Relaxed structures: P6/mmm TaB2(10-12) on F-43m BAs(100)

5 cells of TaB2(10-12) on 8 of BAs(100), with [4-2-2-3] along [011]; the film is strained by −1.9% and −3.7% in the plane and +1.4% along its normal. The learned potential PET-MAD placed the film on the substrate, for up to three pairs of terminations. DFT then relaxed up to 6 Å on each side of the interface, with the rest of the substrate held and the rest of the film rigid, and the same atoms of each slab alone.

The strained slab of P6/mmm TaB2(10-12) alone (80 B and 40 Ta atoms), relaxed in r2SCAN+rVV10:
120
Lattice="6.7606 0 0 0 13.5212 0 0 0 24" pbc="T T F"
B 2.482 1.313 6.681
B 3.834 4.017 6.681
B 5.186 6.721 6.681
B 6.539 9.426 6.681
B 1.13 12.13 6.681
B 1.124 0.303 6.938
B 2.476 3.008 6.938
B 3.828 5.712 6.938
B 5.18 8.416 6.938
B 6.532 11.12 6.938
Ta 4.473 2.008 7.565
Ta 5.826 4.713 7.565
Ta 0.417 7.417 7.565
Ta 1.769 10.121 7.565
Ta 3.121 12.825 7.565
B 6.569 0.959 7.821
B 1.161 3.663 7.821
B 2.513 6.367 7.821
B 3.865 9.072 7.821
B 5.217 11.776 7.821
B 6.612 2.629 8.307
B 1.203 5.333 8.307
B 2.555 8.037 8.307
B 3.908 10.741 8.307
B 5.26 13.446 8.307
Ta 1.864 1.622 8.946
Ta 3.216 4.326 8.946
Ta 4.568 7.03 8.946
Ta 5.92 9.734 8.946
Ta 0.512 12.438 8.946
B 3.952 0.579 9.352
B 5.304 3.283 9.352
B 6.656 5.987 9.352
B 1.248 8.692 9.352
B 2.6 11.396 9.352
B 3.951 2.27 9.822
B 5.303 4.974 9.822
B 6.655 7.678 9.822
B 1.247 10.382 9.822
B 2.599 13.086 9.822
Ta 5.999 1.246 10.338
Ta 0.59 3.951 10.338
Ta 1.942 6.655 10.338
Ta 3.294 9.359 10.338
Ta 4.646 12.063 10.338
B 1.299 0.216 10.805
B 2.651 2.92 10.805
B 4.003 5.624 10.805
B 5.355 8.328 10.805
B 6.707 11.032 10.805
B 1.318 1.896 11.283
B 2.67 4.601 11.283
B 4.023 7.305 11.283
B 5.375 10.009 11.283
B 6.727 12.713 11.283
Ta 3.373 0.87 11.724
Ta 4.725 3.574 11.724
Ta 6.077 6.278 11.724
Ta 0.669 8.982 11.724
Ta 2.021 11.687 11.724
B 0.012 2.55 12.228
B 1.364 5.254 12.228
B 2.716 7.958 12.228
B 4.069 10.662 12.228
B 5.421 13.367 12.228
B 5.459 1.517 12.698
B 0.05 4.221 12.698
B 1.403 6.925 12.698
B 2.755 9.63 12.698
B 4.107 12.334 12.698
Ta 0.75 0.49 13.193
Ta 2.102 3.195 13.193
Ta 3.454 5.899 13.193
Ta 4.806 8.603 13.193
Ta 6.158 11.307 13.193
B 4.162 2.165 13.635
B 5.514 4.869 13.635
B 0.105 7.573 13.635
B 1.457 10.277 13.635
B 2.81 12.982 13.635
B 2.828 1.142 14.104
B 4.18 3.846 14.104
B 5.532 6.551 14.104
B 0.124 9.255 14.104
B 1.476 11.959 14.104
Ta 4.884 0.113 14.574
Ta 6.236 2.817 14.574
Ta 0.828 5.521 14.574
Ta 2.18 8.226 14.574
Ta 3.532 10.93 14.574
B 1.519 1.796 15.069
B 2.871 4.5 15.069
B 4.223 7.205 15.069
B 5.575 9.909 15.069
B 0.167 12.613 15.069
B 0.167 0.783 15.543
B 1.519 3.487 15.543
B 2.871 6.191 15.543
B 4.224 8.895 15.543
B 5.576 11.6 15.543
Ta 3.62 2.437 15.941
Ta 4.972 5.142 15.941
Ta 6.324 7.846 15.941
Ta 0.915 10.55 15.941
Ta 2.268 13.254 15.941
B 5.583 1.454 16.765
B 0.174 4.158 16.765
B 1.527 6.863 16.765
B 2.879 9.567 16.765
B 4.231 12.271 16.765
B 4.286 0.413 16.922
B 5.638 3.117 16.922
B 0.23 5.821 16.922
B 1.582 8.525 16.922
B 2.934 11.23 16.922
Ta 0.968 2.071 17.275
Ta 2.32 4.776 17.275
Ta 3.672 7.48 17.275
Ta 5.024 10.184 17.275
Ta 6.376 12.889 17.275
